Relaxed structures: Pt(111) on AlF3(11−20) (rhombohedral trifluoride structure)

The metal film is strained to fit the substrate, and the learned potential PET-MAD placed it. DFT then relaxed the substrate's upper half and the film's two nearest planes, with the rest of the film rigid.

The substrate's slab alone (16 Al and 48 F atoms), relaxed in r2SCAN+rVV10:
64
Lattice="0.2838 4.9942 0 -13.8675 0 0 0 0 30.2381" pbc="T T F"
F -10.87 0.873 5.5
F -3.936 0.873 5.5
F -13.116 4.122 5.5
F -6.182 4.122 5.5
F -8.668 0 6.392
F -1.734 0 6.392
Al -10.415 0.057 6.85
Al -3.481 0.057 6.85
Al -13.571 4.937 6.851
Al -6.637 4.937 6.851
F -12.135 0 7.476
F -5.201 0 7.476
F -7.142 1.531 7.646
F -0.208 1.531 7.646
F -9.909 3.464 7.646
F -2.976 3.464 7.646
F -9.968 1.031 8.248
F -3.035 1.031 8.248
F -7.084 3.963 8.249
F -0.15 3.963 8.249
F -11.992 2.497 8.707
F -5.059 2.497 8.707
Al -13.719 2.47 9.167
Al -10.266 2.525 9.167
Al -6.786 2.47 9.167
Al -3.332 2.525 9.167
F -8.526 2.497 9.636
F -1.592 2.497 9.636
F -13.46 0.996 10.129
F -6.526 0.996 10.129
F -10.524 3.998 10.129
F -3.591 3.998 10.129
F -10.642 1.528 10.637
F -3.709 1.528 10.637
F -13.343 3.466 10.637
F -6.409 3.466 10.637
F -8.668 0 11.107
F -1.734 0 11.107
Al -10.405 0.032 11.578
Al -3.472 0.032 11.578
Al -13.58 4.962 11.578
Al -6.646 4.962 11.578
F -12.134 0 12.027
F -5.201 0 12.027
F -7.226 1.462 12.497
F -0.293 1.462 12.497
F -9.825 3.532 12.498
F -2.891 3.532 12.498
F -10.052 0.965 13.104
F -3.118 0.965 13.104
F -6.999 4.029 13.104
F -0.065 4.029 13.104
F -11.992 2.497 13.265
F -5.059 2.497 13.265
Al -13.712 2.438 13.893
Al -6.778 2.438 13.893
Al -10.272 2.555 13.894
Al -3.339 2.555 13.894
F -8.525 2.497 14.355
F -1.591 2.497 14.355
F -13.255 1.612 15.238
F -6.321 1.612 15.238
F -10.73 3.377 15.241
F -3.796 3.377 15.241

The strained film alone (40 Pt atoms), relaxed in r2SCAN+rVV10:
40
Lattice="0.2838 4.9942 0 -13.8675 0 0 0 0 30.2381" pbc="T T F"
Pt -11.882 0.108 17.486
Pt -9.109 0.108 17.486
Pt -6.335 0.108 17.486
Pt -3.562 0.108 17.486
Pt -0.788 0.108 17.486
Pt -13.127 2.605 17.486
Pt -10.353 2.605 17.486
Pt -7.58 2.605 17.486
Pt -4.806 2.605 17.486
Pt -2.033 2.605 17.486
Pt -11.711 1.721 19.694
Pt -8.938 1.721 19.694
Pt -6.164 1.721 19.694
Pt -3.391 1.721 19.694
Pt -0.617 1.721 19.694
Pt -12.956 4.218 19.694
Pt -10.183 4.218 19.694
Pt -7.409 4.218 19.694
Pt -4.636 4.218 19.694
Pt -1.862 4.218 19.694
Pt -13.087 0.852 21.864
Pt -10.313 0.852 21.864
Pt -7.54 0.852 21.864
Pt -4.766 0.852 21.864
Pt -1.993 0.852 21.864
Pt -11.558 3.349 21.864
Pt -8.785 3.349 21.864
Pt -6.011 3.349 21.864
Pt -3.238 3.349 21.864
Pt -0.464 3.349 21.864
Pt -11.747 0.02 24.131
Pt -8.974 0.02 24.131
Pt -6.2 0.02 24.131
Pt -3.427 0.02 24.131
Pt -0.653 0.02 24.131
Pt -12.992 2.517 24.131
Pt -10.219 2.517 24.131
Pt -7.445 2.517 24.131
Pt -4.672 2.517 24.131
Pt -1.898 2.517 24.131
